Relaxed structures from a DFT study of Cr on Cu's site at the 1/2⟨110⟩ 60° dislocation in Cu (Fm-3m)

They can include metastable forms and reference structures, such as a clean host or a free molecule. Learned potentials proposed many of the starting structures, and made any amorphous part.

The defect in the dipole's cell (CrCu629, net moment 3.5 μB), relaxed in PBEsol with the first 423 atoms held:
630
Lattice="38.3183 0 -0.6299 1.134 24.7042 0.6525 0 0 7.559" pbc="T T T"
Cu 37.302 9.267 -0.253
Cu 19.851 2.97 -0.183
Cu 34.447 11.239 -0.177
Cu 31.819 0.883 -0.057
Cu 24.316 2.868 -0.147
Cu 28.772 2.868 -0.083
Cu 25.798 4.902 -0.086
Cu 21.376 4.965 -0.121
Cu 16.905 5.121 -0.135
Cu 22.924 6.986 -0.073
Cu 27.272 6.958 -0.053
Cu 31.613 7.018 -0.056
Cu 18.603 7.118 -0.092
Cu 35.933 7.139 -0.117
Cu 33.022 9.123 -0.106
Cu 36.321 1.027 0.007
Cu 33.232 2.956 -0.027
Cu 37.722 3.107 0.033
Cu 30.205 4.933 -0.049
Cu 34.618 5.036 -0.019
Cu 1.882 7.311 0.271
Cu 34.638 21.572 0.59
Cu 36.044 23.65 0.636
Cu 2.519 1.179 0.718
Cu 0.779 5.183 0.729
Cu 37.773 19.651 0.664
Cu 39.147 21.733 0.676
Cu 3.948 3.23 0.837
Cu 36.519 17.538 0.844
Cu 7.054 1.239 0.867
Cu 38.01 13.446 0.908
Cu 16.083 1.089 0.986
Cu 11.574 1.232 0.953
Cu 8.514 3.272 1.002
Cu 5.376 5.264 1.049
Cu 36.582 11.314 0.997
Cu 35.155 15.408 1.004
Cu 22.087 2.905 1.091
Cu 26.544 2.857 1.143
Cu 17.604 3.058 1.067
Cu 13.071 3.241 1.051
Cu 19.151 5.034 1.129
Cu 14.624 5.216 1.125
Cu 9.965 5.306 1.124
Cu 38.073 7.225 1.056
Cu 35.164 9.186 1.094
Cu 33.741 13.292 1.095
Cu 29.57 0.842 1.157
Cu 34.068 0.947 1.237
Cu 31.001 2.902 1.207
Cu 23.59 4.921 1.154
Cu 28.002 4.907 1.194
Cu 32.408 4.977 1.225
Cu 20.756 7.04 1.176
Cu 25.098 6.959 1.198
Cu 29.444 6.98 1.209
Cu 33.777 7.071 1.185
Cu 16.478 7.215 1.163
Cu 8.213 7.37 1.197
Cu 12.332 7.409 1.169
Cu 30.876 9.075 1.191
Cu 13.807 9.441 1.219
Cu 9.595 9.493 1.25
Cu 32.311 11.181 1.15
Cu 35.471 3.026 1.258
Cu 36.843 5.107 1.274
Cu 5.38 9.435 1.33
Cu 6.79 11.538 1.327
Cu 15.279 11.455 1.26
Cu 11.032 11.574 1.276
Cu 8.23 13.638 1.325
Cu 12.496 13.624 1.302
Cu 9.696 15.72 1.333
Cu 13.987 15.659 1.337
Cu 6.839 17.767 1.347
Cu 3.883 19.775 1.335
Cu 2.234 23.81 1.326
Cu 4.005 7.338 1.35
Cu 2.533 11.462 1.442
Cu 3.964 13.57 1.393
Cu 1.111 15.571 1.445
Cu 5.401 15.675 1.358
Cu 2.503 17.683 1.365
Cu 11.186 17.778 1.36
Cu 8.288 19.837 1.367
Cu 12.703 19.811 1.406
Cu 5.296 21.849 1.355
Cu 9.753 21.882 1.421
Cu 6.732 23.905 1.412
Cu 1.119 9.351 1.524
Cu 14.21 21.822 1.469
Cu 15.713 23.815 1.548
Cu 11.227 23.913 1.505
Cu 0.26 1.11 1.93
Cu 35.528 19.575 1.856
Cu 36.899 21.653 1.904
Cu 33.785 23.576 1.852
Cu 38.3 23.733 1.927
Cu 1.669 3.186 1.986
Cu 38.663 17.619 2.031
Cu 4.785 1.219 2.052
Cu 9.318 1.248 2.18
Cu 13.827 1.177 2.232
Cu 6.231 3.251 2.2
Cu 3.078 5.236 2.17
Cu 38.716 11.397 2.162
Cu 37.29 15.494 2.156
Cu 34.39 17.446 2.242
Cu 19.851 2.97 2.336
Cu 15.343 3.156 2.32
Cu 10.794 3.279 2.294
Cu 37.302 9.267 2.267
Cu 34.447 11.239 2.343
Cu 35.876 13.363 2.262
Cu 24.316 2.868 2.373
Cu 28.772 2.868 2.437
Cu 25.798 4.902 2.434
Cu 21.376 4.965 2.399
Cu 16.905 5.121 2.384
Cu 7.662 5.286 2.365
Cu 12.299 5.29 2.387
Cu 22.924 6.986 2.447
Cu 18.603 7.118 2.427
Cu 35.933 7.139 2.403
Cu 14.389 7.326 2.424
Cu 10.282 7.41 2.438
Cu 33.022 9.123 2.414
Cu 31.819 0.883 2.463
Cu 36.321 1.027 2.526
Cu 33.232 2.956 2.492
Cu 30.205 4.933 2.47
Cu 34.618 5.036 2.501
Cu 27.272 6.958 2.466
Cu 31.613 7.018 2.463
Cu 6.117 7.343 2.503
Cu 15.915 9.339 2.473
Cu 7.49 9.461 2.54
Cu 11.7 9.499 2.49
Cu 13.156 11.537 2.525
Cu 37.722 3.107 2.552
Cu 4.665 11.505 2.634
Cu 8.911 11.566 2.556
Cu 6.098 13.609 2.611
Cu 10.362 13.648 2.569
Cu 7.548 15.706 2.6
Cu 11.843 15.705 2.593
Cu 4.669 17.732 2.61
Cu 13.359 17.744 2.632
Cu 9.011 17.784 2.611
Cu 1.675 19.72 2.579
Cu 6.086 19.815 2.609
Cu 10.493 19.836 2.647
Cu 3.066 21.799 2.589
Cu 7.524 21.876 2.647
Cu 4.482 23.87 2.623
Cu 3.256 9.406 2.669
Cu 1.828 13.517 2.715
Cu 3.254 15.63 2.651
Cu 11.98 21.866 2.709
Cu 8.982 23.918 2.724
Cu 1.882 7.311 2.79
Cu 13.468 23.881 2.791
Cu 34.638 21.572 3.11
Cu 2.519 1.179 3.238
Cu 0.779 5.183 3.249
Cu 37.773 19.651 3.183
Cu 39.147 21.733 3.195
Cu 36.044 23.65 3.156
Cu 7.054 1.239 3.387
Cu 3.948 3.23 3.357
Cu 38.01 13.446 3.427
Cu 36.519 17.538 3.364
Cu 16.083 1.089 3.505
Cu 11.574 1.232 3.472
Cu 8.514 3.272 3.521
Cu 36.582 11.314 3.517
Cu 35.155 15.408 3.524
Cu 22.087 2.905 3.61
Cu 17.604 3.058 3.587
Cu 13.071 3.241 3.571
Cu 19.151 5.034 3.649
Cu 14.624 5.216 3.644
Cu 5.376 5.264 3.569
Cu 9.965 5.306 3.644
Cu 38.073 7.225 3.576
Cu 35.164 9.186 3.614
Cu 33.741 13.292 3.615
Cu 29.57 0.842 3.676
Cu 26.544 2.857 3.662
Cu 31.001 2.902 3.727
Cu 23.59 4.921 3.674
Cu 28.002 4.907 3.713
Cu 32.408 4.977 3.744
Cu 20.756 7.04 3.696
Cu 25.098 6.959 3.718
Cu 29.444 6.98 3.729
Cu 33.777 7.071 3.705
Cu 16.478 7.215 3.683
Cu 8.213 7.37 3.717
Cu 12.332 7.409 3.689
Cu 30.876 9.075 3.711
Cu 13.807 9.441 3.739
Cu 32.311 11.181 3.669
Cu 34.068 0.947 3.757
Cu 35.471 3.026 3.777
Cu 36.843 5.107 3.793
Cu 5.38 9.435 3.849
Cu 9.595 9.493 3.769
Cu 6.79 11.538 3.847
Cu 15.279 11.455 3.779
Cu 11.032 11.574 3.796
Cu 8.23 13.638 3.844
Cu 12.496 13.624 3.822
Cu 2.234 23.81 3.846
Cu 4.005 7.338 3.87
Cu 3.964 13.57 3.913
Cu 5.401 15.675 3.878
Cu 9.696 15.72 3.853
Cu 13.987 15.659 3.857
Cu 2.503 17.683 3.885
Cu 6.839 17.767 3.866
Cu 11.186 17.778 3.88
Cu 3.883 19.775 3.854
Cu 8.288 19.837 3.887
Cu 12.703 19.811 3.925
Cu 5.296 21.849 3.875
Cu 9.753 21.882 3.941
Cu 6.732 23.905 3.932
Cu 1.119 9.351 4.043
Cu 2.533 11.462 3.961
Cu 1.111 15.571 3.965
Cu 14.21 21.822 3.989
Cu 11.227 23.913 4.024
Cu 15.713 23.815 4.068
Cu 0.26 1.11 4.449
Cu 35.528 19.575 4.376
Cu 36.899 21.653 4.424
Cu 33.785 23.576 4.372
Cu 38.3 23.733 4.447
Cu 1.669 3.186 4.505
Cu 38.663 17.619 4.55
Cu 4.785 1.219 4.571
Cu 9.318 1.248 4.7
Cu 6.231 3.251 4.719
Cu 3.078 5.236 4.69
Cu 38.716 11.397 4.681
Cu 37.29 15.494 4.676
Cu 13.827 1.177 4.751
Cu 15.343 3.156 4.84
Cu 10.794 3.279 4.814
Cu 37.302 9.267 4.786
Cu 35.876 13.363 4.781
Cu 34.39 17.446 4.762
Cu 24.316 2.868 4.892
Cu 19.851 2.97 4.856
Cu 21.376 4.965 4.919
Cu 16.905 5.121 4.904
Cu 7.662 5.286 4.885
Cu 12.299 5.29 4.907
Cu 18.603 7.118 4.947
Cu 35.933 7.139 4.922
Cu 14.389 7.326 4.943
Cu 33.022 9.123 4.934
Cu 34.447 11.239 4.862
Cu 31.819 0.883 4.982
Cu 36.321 1.027 5.046
Cu 28.772 2.868 4.956
Cu 33.232 2.956 5.012
Cu 25.798 4.902 4.953
Cu 30.205 4.933 4.99
Cu 34.618 5.036 5.02
Cu 22.924 6.986 4.966
Cu 27.272 6.958 4.986
Cu 31.613 7.018 4.983
Cu 6.117 7.343 5.022
Cu 10.282 7.41 4.958
Cu 15.915 9.339 4.992
Cu 11.7 9.499 5.01
Cu 13.156 11.537 5.045
Cu 37.722 3.107 5.072
Cu 7.49 9.461 5.06
Cu 8.911 11.566 5.076
Cu 6.098 13.609 5.131
Cu 10.362 13.648 5.089
Cu 7.548 15.706 5.12
Cu 11.843 15.705 5.113
Cu 4.669 17.732 5.129
Cu 9.011 17.784 5.13
Cu 1.675 19.72 5.099
Cu 6.086 19.815 5.129
Cu 3.066 21.799 5.109
Cu 4.482 23.87 5.142
Cu 3.256 9.406 5.188
Cu 4.665 11.505 5.153
Cu 1.828 13.517 5.234
Cu 3.254 15.63 5.17
Cu 13.359 17.744 5.151
Cu 10.493 19.836 5.167
Cu 7.524 21.876 5.167
Cu 11.98 21.866 5.229
Cu 8.982 23.918 5.244
Cu 1.882 7.311 5.31
Cu 13.468 23.881 5.311
Cu 34.638 21.571 5.63
Cu 37.773 19.651 5.703
Cu 39.147 21.733 5.715
Cu 36.044 23.65 5.675
Cu 2.519 1.179 5.758
Cu 0.779 5.183 5.768
Cu 7.054 1.239 5.907
Cu 3.948 3.23 5.877
Cu 38.01 13.446 5.947
Cu 36.519 17.538 5.883
Cu 16.083 1.089 6.025
Cu 11.574 1.232 5.992
Cu 8.514 3.272 6.041
Cu 36.582 11.314 6.036
Cu 35.155 15.408 6.043
Cu 22.087 2.905 6.13
Cu 17.604 3.058 6.107
Cu 13.071 3.241 6.09
Cu 5.376 5.264 6.088
Cu 38.073 7.225 6.096
Cu 35.164 9.186 6.133
Cu 33.741 13.292 6.134
Cu 29.57 0.842 6.196
Cu 26.544 2.857 6.182
Cu 31.001 2.902 6.247
Cu 23.59 4.921 6.194
Cu 28.002 4.907 6.233
Cu 19.151 5.034 6.168
Cu 14.624 5.216 6.164
Cu 9.965 5.306 6.164
Cu 20.756 7.04 6.215
Cu 25.098 6.959 6.237
Cu 29.444 6.98 6.249
Cu 33.777 7.071 6.224
Cu 16.478 7.215 6.202
Cu 8.213 7.37 6.236
Cu 12.332 7.409 6.209
Cu 30.876 9.075 6.231
Cu 32.311 11.181 6.189
Cu 34.068 0.947 6.277
Cu 35.471 3.026 6.297
Cu 32.408 4.977 6.264
Cu 36.843 5.107 6.313
Cu 13.807 9.441 6.258
Cu 9.595 9.493 6.289
Cu 15.279 11.455 6.299
Cu 11.032 11.574 6.316
Cu 12.496 13.624 6.342
Cu 4.005 7.338 6.389
Cu 5.38 9.435 6.369
Cu 6.79 11.538 6.367
Cu 3.964 13.57 6.433
Cu 8.23 13.638 6.364
Cu 5.401 15.675 6.397
Cu 9.696 15.72 6.373
Cu 13.987 15.659 6.377
Cu 2.503 17.683 6.404
Cu 6.839 17.767 6.386
Cu 11.186 17.778 6.4
Cu 3.883 19.775 6.374
Cu 8.288 19.837 6.406
Cu 12.703 19.811 6.445
Cu 5.296 21.849 6.395
Cu 2.234 23.81 6.365
Cu 2.533 11.462 6.481
Cu 1.111 15.571 6.484
Cu 14.21 21.822 6.509
Cu 9.753 21.882 6.461
Cu 6.732 23.905 6.452
Cu 11.227 23.913 6.544
Cu 1.119 9.351 6.563
Cu 15.713 23.815 6.588
Cu 35.528 19.575 6.895
Cu 36.899 21.653 6.944
Cu 33.785 23.576 6.892
Cu 0.26 1.11 6.969
Cu 1.669 3.186 7.025
Cu 38.3 23.733 6.966
Cu 4.785 1.219 7.091
Cu 38.663 17.619 7.07
Cu 9.318 1.248 7.22
Cu 6.231 3.251 7.239
Cu 3.078 5.236 7.209
Cu 38.716 11.397 7.201
Cu 37.29 15.494 7.196
Cu 13.827 1.177 7.271
Cu 10.794 3.279 7.334
Cu 35.876 13.363 7.301
Cu 34.39 17.446 7.281
Cu 15.343 3.156 7.359
Cu 7.662 5.286 7.405
Cu 12.299 5.29 7.426
Cu 6.117 7.343 7.542
Cu 14.389 7.326 7.463
Cu 10.282 7.41 7.478
Cu 15.915 9.339 7.512
Cu 11.7 9.499 7.53
Cu 7.49 9.461 7.58
Cu 13.156 11.537 7.565
Cu 8.911 11.566 7.595
Cu 10.362 13.648 7.61
Cu 7.548 15.706 7.64
Cu 11.843 15.705 7.633
Cu 4.669 17.732 7.649
Cu 1.675 19.72 7.619
Cu 6.086 19.815 7.648
Cu 3.066 21.799 7.628
Cu 3.256 9.406 7.708
Cu 4.665 11.505 7.673
Cu 6.098 13.609 7.651
Cu 3.254 15.63 7.69
Cu 13.359 17.744 7.671
Cu 9.011 17.784 7.651
Cu 10.493 19.836 7.686
Cu 7.524 21.876 7.688
Cu 11.98 21.866 7.75
Cu 4.482 23.87 7.662
Cu 1.828 13.517 7.754
Cu 8.982 23.918 7.763
Cu 13.468 23.881 7.83
Cu 18.337 0.992 -0.263
Cu 27.322 0.824 -0.156
Cu 22.831 0.853 -0.23
Cu 30.176 11.138 -0.064
Cu 31.608 13.243 -0.092
Cu 24.434 9.028 -0.036
Cu 28.73 9.039 -0.047
Cu 20.152 9.136 -0.045
Cu 25.912 11.09 -0.016
Cu 21.646 11.159 -0.004
Cu 23.116 13.187 0.029
Cu 27.36 13.178 -0.007
Cu 28.779 15.284 0.005
Cu 30.157 17.399 0.033
Cu 24.572 15.225 0.07
Cu 26.007 17.322 0.136
Cu 21.831 17.381 0.146
Cu 24.026 19.488 0.193
Cu 28.646 19.457 0.196
Cu 25.525 21.474 0.27
Cu 22.474 23.553 0.326
Cu 33.239 19.515 0.433
Cu 30.078 21.492 0.376
Cu 26.992 23.497 0.387
Cu 31.522 23.529 0.524
Cu 20.586 0.911 1.008
Cu 25.076 0.826 1.059
Cu 26.582 9.019 1.221
Cu 22.289 9.067 1.22
Cu 18.028 9.23 1.212
Cu 28.044 11.106 1.225
Cu 29.482 13.207 1.219
Cu 30.894 15.309 1.21
Cu 32.27 17.403 1.165
Cu 23.778 11.107 1.253
Cu 19.52 11.246 1.256
Cu 25.243 13.154 1.281
Cu 20.994 13.264 1.295
Cu 16.751 13.468 1.299
Cu 26.679 15.243 1.305
Cu 22.464 15.287 1.333
Cu 18.238 15.481 1.344
Cu 23.921 17.343 1.39
Cu 28.075 17.374 1.359
Cu 19.764 17.496 1.403
Cu 15.518 17.684 1.381
Cu 26.356 19.44 1.434
Cu 21.699 19.506 1.43
Cu 17.152 19.687 1.428
Cu 30.937 19.483 1.528
Cu 23.232 21.507 1.514
Cu 18.701 21.658 1.49
Cu 27.798 21.473 1.565
Cu 24.732 23.509 1.61
Cu 20.219 23.629 1.573
Cu 32.363 21.517 1.748
Cu 29.254 23.505 1.705
Cu 22.832 0.852 2.29
Cu 18.337 0.992 2.257
Cu 27.321 0.824 2.364
Cu 31.609 13.243 2.428
Cu 33.02 15.344 2.382
Cu 24.433 9.028 2.483
Cu 28.73 9.039 2.472
Cu 20.152 9.136 2.474
Cu 25.914 11.083 2.505
Cu 30.177 11.138 2.456
Cu 21.646 11.162 2.515
Cu 17.398 11.35 2.517
Cu 23.117 13.196 2.549
Cu 27.363 13.173 2.514
Cu 28.784 15.281 2.526
Cu 18.872 13.361 2.558
Cu 14.627 13.561 2.56
Cu 24.571 15.243 2.581
Cu 20.353 15.373 2.6
Cu 16.119 15.582 2.602
Cu 25.984 17.337 2.633
Cu 30.171 17.399 2.553
Cu 21.857 17.391 2.65
Cu 17.651 17.6 2.65
Cu 24.029 19.46 2.688
Cu 28.652 19.46 2.716
Cu 19.407 19.597 2.691
Cu 14.919 19.761 2.68
Cu 16.449 21.75 2.742
Cu 25.516 21.467 2.789
Cu 20.964 21.563 2.757
Cu 22.469 23.563 2.845
Cu 17.964 23.725 2.821
Cu 30.08 21.494 2.895
Cu 26.99 23.496 2.906
Cu 33.24 19.515 2.953
Cu 31.523 23.529 3.043
Cu 20.586 0.91 3.531
Cu 25.076 0.825 3.58
Cu 26.583 9.018 3.743
Cu 22.289 9.068 3.739
Cu 18.028 9.23 3.731
Cu 28.044 11.106 3.747
Cu 29.483 13.207 3.74
Cu 30.893 15.31 3.731
Cu 32.272 17.404 3.69
Cu 23.778 11.107 3.772
Cu 19.52 11.246 3.775
Cu 25.242 13.159 3.792
Cu 20.994 13.264 3.814
Cu 16.751 13.468 3.819
Cu 26.679 15.246 3.816
Cu 22.462 15.286 3.855
Cu 18.238 15.481 3.863
Cu 23.92 17.341 3.9
Cu 28.074 17.374 3.859
Cu 19.764 17.494 3.904
Cu 15.518 17.684 3.905
Cu 21.701 19.506 3.949
Cu 17.151 19.687 3.948
Cu 26.358 19.441 3.951
Cu 30.935 19.482 4.047
Cu 23.23 21.514 4.018
Cu 18.701 21.658 4.011
Cu 27.8 21.474 4.084
Cu 24.731 23.509 4.13
Cu 20.219 23.628 4.093
Cu 29.255 23.506 4.225
Cu 32.362 21.517 4.268
Cu 22.831 0.852 4.809
Cu 18.337 0.992 4.777
Cu 27.322 0.824 4.883
Cu 31.608 13.243 4.948
Cu 33.019 15.344 4.902
Cu 24.434 9.028 5.002
Cu 28.73 9.039 4.992
Cu 20.152 9.136 4.994
Cu 25.912 11.09 5.023
Cu 30.177 11.138 4.976
Cu 21.646 11.16 5.034
Cu 17.398 11.349 5.036
Cu 27.36 13.179 5.035
Cu 28.779 15.285 5.046
Cu 23.116 13.188 5.068
Cu 18.871 13.359 5.077
Cu 14.626 13.561 5.08
Cu 24.571 15.232 5.095
Cu 20.345 15.366 5.12
Cu 16.118 15.582 5.121
Cu 26.007 17.327 5.13
Cu 30.157 17.4 5.075
Cu 21.832 17.379 5.156
Cu 17.664 17.599 5.17
Cu 24.032 19.494 5.182
Cu 28.644 19.458 5.237
Cu 19.41 19.594 5.211
Cu 14.92 19.762 5.2
Cu 25.527 21.475 5.307
Cu 20.966 21.558 5.28
Cu 16.45 21.75 5.262
Cu 17.964 23.724 5.341
Cu 30.077 21.492 5.415
Cu 26.994 23.497 5.427
Cu 22.473 23.553 5.366
Cu 33.238 19.514 5.473
Cu 31.522 23.528 5.563
Cu 20.586 0.908 6.049
Cu 25.075 0.826 6.1
Cu 32.267 17.403 6.207
Cu 26.582 9.021 6.261
Cu 22.289 9.067 6.259
Cu 18.026 9.227 6.251
Cu 23.778 11.105 6.292
Cu 28.044 11.106 6.265
Cu 19.517 11.241 6.295
Cu 25.24 13.16 6.315
Cu 29.482 13.208 6.259
Cu 20.989 13.254 6.334
Cu 16.751 13.468 6.339
Cu 26.67 15.255 6.34
Cu 30.893 15.31 6.25
Cu 22.455 15.274 6.374
Cu 18.237 15.481 6.383
Cr 23.926 17.364 6.424
Cu 28.059 17.377 6.39
Cu 19.773 17.494 6.432
Cu 15.522 17.685 6.422
Cu 26.319 19.421 6.473
Cu 21.729 19.491 6.467
Cu 17.152 19.687 6.468
Cu 23.24 21.502 6.545
Cu 18.702 21.657 6.53
Cu 30.934 19.481 6.567
Cu 27.791 21.464 6.603
Cu 24.732 23.51 6.65
Cu 20.219 23.629 6.612
Cu 29.253 23.503 6.744
Cu 32.361 21.516 6.787
Cu 33.019 15.344 7.421
Cu 17.398 11.349 7.556
Cu 18.871 13.36 7.597
Cu 14.627 13.561 7.599
Cu 20.346 15.367 7.641
Cu 16.118 15.582 7.641
Cu 17.664 17.599 7.689
Cu 19.411 19.594 7.729
Cu 14.921 19.762 7.719
Cu 20.966 21.56 7.794
Cu 16.45 21.75 7.781
Cu 17.964 23.724 7.86
